Relaxed surfaces of CuBS2 (I-42d)

Miller indices refer to the conventional cell with roughly a = 5.0 Å, c = 8.9 Å. A slab's termination, or an adsorbate's site, needn't be the most stable one. Unless it was free, the lattice is the bulk crystal's, which may come from another functional.

A (110) slab with CO added as an adsorbate (12 B, 1 C, 12 Cu, 1 O and 24 S atoms), relaxed in r2SCAN with the first 24 atoms held:
50
Lattice="4.3385 5.5618 0 -7.1298 5.5618 0 0 0 23.3308" pbc="T T F"
S -3.111 4.914 5.508
S 2.623 4.914 5.508
S -0.05 1.925 6.185
S -1.445 7.487 6.185
Cu -3.753 2.954 6.319
Cu 1.981 2.954 6.319
B -1.79 5.618 6.488
B 3.944 5.618 6.488
Cu -4.016 5.501 7.504
Cu 1.718 5.501 7.504
S -0.522 4.744 7.566
S -1.917 10.305 7.566
B -0.669 2.805 7.781
B -2.064 8.367 7.781
S -2.512 2.197 8.009
S -3.907 7.758 8.009
S 0.344 2.223 9.364
S -1.052 7.784 9.364
Cu -7.09 5.556 9.528
Cu -1.356 5.556 9.528
B -3.528 2.754 9.572
B -4.924 8.316 9.572
S -3.456 4.702 9.668
S 2.278 4.702 9.668
S -4.162 7.487 11.162
S 1.593 7.476 11.154
Cu -0.644 2.763 11.314
B -4.233 5.542 11.252
B 1.511 5.532 11.276
Cu -2.061 8.336 11.294
S -6.098 5 11.469
S -0.345 4.994 11.456
S -3.205 4.987 12.793
S 2.505 4.987 12.868
B -1.357 5.58 13.025
B -7.108 5.572 13.059
Cu -3.329 2.746 13.248
S -1.202 7.511 13.235
S 0.177 1.946 13.281
Cu -4.716 8.273 13.335
B -1.133 2.831 14.312
B -2.459 8.368 14.324
Cu -4.435 5.687 14.507
S -0.76 4.689 14.608
S -2.122 10.239 14.642
Cu 1.484 5.4 14.938
S -2.492 2.129 15.223
S -3.762 7.636 15.305
C 2.024 4.697 16.556
O 2.267 4.49 17.644

A (110) slab with CO added as an adsorbate (12 B, 1 C, 12 Cu, 1 O and 24 S atoms), relaxed in r2SCAN with the first 24 atoms held:
50
Lattice="4.3385 5.5618 0 -7.1298 5.5618 0 0 0 23.3308" pbc="T T F"
S -3.111 4.914 5.508
S 2.623 4.914 5.508
S -0.05 1.925 6.185
S -1.445 7.487 6.185
Cu -3.753 2.954 6.319
Cu 1.981 2.954 6.319
B -1.79 5.618 6.488
B 3.944 5.618 6.488
Cu -4.016 5.501 7.504
Cu 1.718 5.501 7.504
S -0.522 4.744 7.566
S -1.917 10.305 7.566
B -0.669 2.805 7.781
B -2.064 8.367 7.781
S -2.512 2.197 8.009
S -3.907 7.758 8.009
S 0.344 2.223 9.364
S -1.052 7.784 9.364
Cu -7.09 5.556 9.528
Cu -1.356 5.556 9.528
B -3.528 2.754 9.572
B -4.924 8.316 9.572
S -3.456 4.702 9.668
S 2.278 4.702 9.668
S -4.147 7.489 11.156
S 1.577 7.482 11.159
Cu -0.673 2.766 11.302
B -4.214 5.544 11.26
B 1.511 5.534 11.265
Cu -2.052 8.359 11.286
S -6.08 5.02 11.47
S -0.355 4.999 11.475
S -3.218 4.961 12.828
S 2.539 4.994 12.834
B -7.077 5.605 13.056
B -1.379 5.563 13.057
S 0.209 1.989 13.237
Cu -3.474 2.716 13.204
S -1.284 7.512 13.247
Cu -4.694 8.281 13.334
B -2.528 8.397 14.333
Cu -4.446 5.724 14.526
Cu 1.319 5.871 14.479
S -2.145 10.265 14.647
B -0.771 2.849 14.707
S -0.665 4.825 14.692
S -2.504 2.299 15.218
S -3.819 7.686 15.349
C -0.042 2.43 16.024
O 0.346 2.07 17.024

A (110) slab with CO added as an adsorbate (12 B, 1 C, 12 Cu, 1 O and 24 S atoms), relaxed in r2SCAN with the first 24 atoms held:
50
Lattice="4.3385 5.5618 0 -7.1298 5.5618 0 0 0 23.3308" pbc="T T F"
S -3.111 4.914 5.508
S 2.623 4.914 5.508
S -0.05 1.925 6.185
S -1.445 7.487 6.185
Cu -3.753 2.954 6.319
Cu 1.981 2.954 6.319
B -1.79 5.618 6.488
B 3.944 5.618 6.488
Cu -4.016 5.501 7.504
Cu 1.718 5.501 7.504
S -0.522 4.744 7.566
S -1.917 10.305 7.566
B -0.669 2.805 7.781
B -2.064 8.367 7.781
S -2.512 2.197 8.009
S -3.907 7.758 8.009
S 0.344 2.223 9.364
S -1.052 7.784 9.364
Cu -7.09 5.556 9.528
Cu -1.356 5.556 9.528
B -3.528 2.754 9.572
B -4.924 8.316 9.572
S -3.456 4.702 9.668
S 2.278 4.702 9.668
S -4.154 7.483 11.163
S 1.58 7.483 11.163
Cu -0.659 2.774 11.302
B -4.226 5.535 11.259
B 1.508 5.535 11.259
Cu -2.054 8.336 11.302
S -6.089 5.003 11.466
S -0.354 5.003 11.466
S -3.21 4.977 12.82
S 2.524 4.976 12.82
B -7.102 5.585 13.048
B -1.367 5.585 13.048
S 0.175 1.961 13.263
Cu -3.319 2.721 13.325
S -1.22 7.523 13.263
Cu -4.715 8.281 13.325
B -1.094 2.836 14.34
B -2.489 8.397 14.341
Cu -4.452 5.736 14.509
Cu 1.283 5.734 14.512
S -0.747 4.705 14.643
S -2.142 10.267 14.643
S -2.415 2.134 15.321
S -3.809 7.696 15.321
O 1.496 5 19.913
C 2.018 4.288 20.611

A (110) slab (12 B, 12 Cu and 24 S atoms), relaxed in r2SCAN with the first 24 atoms held:
48
Lattice="4.3385 5.5618 0 -7.1298 5.5618 0 0 0 23.3308" pbc="T T F"
S -3.111 4.914 5.508
S 2.623 4.914 5.508
S -0.05 1.925 6.185
S -1.445 7.487 6.185
Cu -3.753 2.954 6.319
Cu 1.981 2.954 6.319
B -1.79 5.618 6.488
B 3.944 5.618 6.488
Cu -4.016 5.501 7.504
Cu 1.718 5.501 7.504
S -0.522 4.744 7.566
S -1.917 10.305 7.566
B -0.669 2.805 7.781
B -2.064 8.367 7.781
S -2.512 2.197 8.009
S -3.907 7.758 8.009
S 0.344 2.223 9.364
S -1.052 7.784 9.364
Cu -7.09 5.556 9.528
Cu -1.356 5.556 9.528
B -3.528 2.754 9.572
B -4.924 8.316 9.572
S -3.456 4.702 9.668
S 2.278 4.702 9.668
S -4.154 7.482 11.163
S 1.58 7.484 11.164
Cu -0.658 2.774 11.302
B -4.226 5.535 11.258
B 1.508 5.536 11.259
Cu -2.054 8.336 11.301
S -6.088 5.003 11.466
S -0.354 5.003 11.466
S -3.21 4.976 12.82
S 2.524 4.977 12.821
B -7.102 5.585 13.048
B -1.367 5.584 13.048
S 0.177 1.961 13.264
Cu -3.32 2.723 13.327
S -1.221 7.523 13.263
Cu -4.713 8.282 13.326
B -1.093 2.836 14.341
B -2.491 8.396 14.34
Cu -4.451 5.732 14.511
Cu 1.281 5.735 14.51
S -0.748 4.706 14.643
S -2.144 10.266 14.643
S -2.413 2.133 15.32
S -3.811 7.694 15.322

A (110) slab (12 B, 12 Cu and 24 S atoms), relaxed in HSE06+D4 with the first 24 atoms held:
48
Lattice="4.3385 5.5618 0 -7.1298 5.5618 0 0 0 23.3308" pbc="T T F"
S -3.111 4.914 5.508
S 2.623 4.914 5.508
S -0.05 1.925 6.185
S -1.445 7.487 6.185
Cu -3.753 2.954 6.319
Cu 1.981 2.954 6.319
B -1.79 5.618 6.488
B 3.944 5.618 6.488
Cu -4.016 5.501 7.504
Cu 1.718 5.501 7.504
S -0.522 4.744 7.566
S -1.917 10.305 7.566
B -0.669 2.805 7.781
B -2.064 8.367 7.781
S -2.512 2.197 8.009
S -3.907 7.758 8.009
S 0.344 2.223 9.364
S -1.052 7.784 9.364
Cu -7.09 5.556 9.528
Cu -1.356 5.556 9.528
B -3.528 2.754 9.572
B -4.924 8.316 9.572
S -3.456 4.702 9.668
S 2.278 4.702 9.668
S -4.156 7.478 11.132
S 1.579 7.478 11.132
B -4.219 5.547 11.234
B 1.515 5.547 11.234
Cu -0.661 2.785 11.291
Cu -2.057 8.347 11.291
S -6.067 5.017 11.457
S -0.332 5.017 11.457
S -3.188 4.996 12.769
S 2.547 4.996 12.769
B -7.093 5.589 13.009
B -1.358 5.589 13.009
S 0.182 1.951 13.244
S -1.214 7.513 13.244
Cu -3.337 2.737 13.259
Cu -4.733 8.298 13.259
B -1.078 2.831 14.302
B -2.474 8.393 14.302
Cu -4.431 5.699 14.501
Cu 1.303 5.699 14.501
S -0.758 4.694 14.593
S -2.154 10.256 14.593
S -2.405 2.145 15.262
S -3.801 7.707 15.262

A (110) slab with CO added as an adsorbate (12 B, 1 C, 12 Cu, 1 O and 24 S atoms), relaxed in HSE06+D4 with the first 24 atoms held:
50
Lattice="4.3385 5.5618 0 -7.1298 5.5618 0 0 0 23.3308" pbc="T T F"
S -3.111 4.914 5.508
S 2.623 4.914 5.508
S -0.05 1.925 6.185
S -1.445 7.487 6.185
Cu -3.753 2.954 6.319
Cu 1.981 2.954 6.319
B -1.79 5.618 6.488
B 3.944 5.618 6.488
Cu -4.016 5.501 7.504
Cu 1.718 5.501 7.504
S -0.522 4.744 7.566
S -1.917 10.305 7.566
B -0.669 2.805 7.781
B -2.064 8.367 7.781
S -2.512 2.197 8.009
S -3.907 7.758 8.009
S 0.344 2.223 9.364
S -1.052 7.784 9.364
Cu -7.09 5.556 9.528
Cu -1.356 5.556 9.528
B -3.528 2.754 9.572
B -4.924 8.316 9.572
S -3.456 4.702 9.668
S 2.278 4.702 9.668
S -4.163 7.481 11.131
S 1.589 7.472 11.123
B 1.516 5.542 11.248
B -4.226 5.551 11.229
Cu -0.648 2.773 11.304
Cu -2.063 8.348 11.284
S -0.327 5.007 11.449
S -6.077 5.015 11.462
S -3.186 4.999 12.748
S 2.524 5.005 12.811
B -7.104 5.578 13.019
B -1.353 5.583 12.989
Cu -3.351 2.752 13.196
S -1.201 7.5 13.219
S 0.181 1.937 13.264
Cu -4.735 8.295 13.264
B -1.113 2.829 14.283
B -2.451 8.363 14.288
Cu -4.427 5.654 14.492
S -0.764 4.684 14.562
S -2.139 10.228 14.592
Cu 1.482 5.414 14.852
S -2.473 2.148 15.181
S -3.761 7.648 15.245
C 2.074 4.702 16.5
O 2.349 4.512 17.574
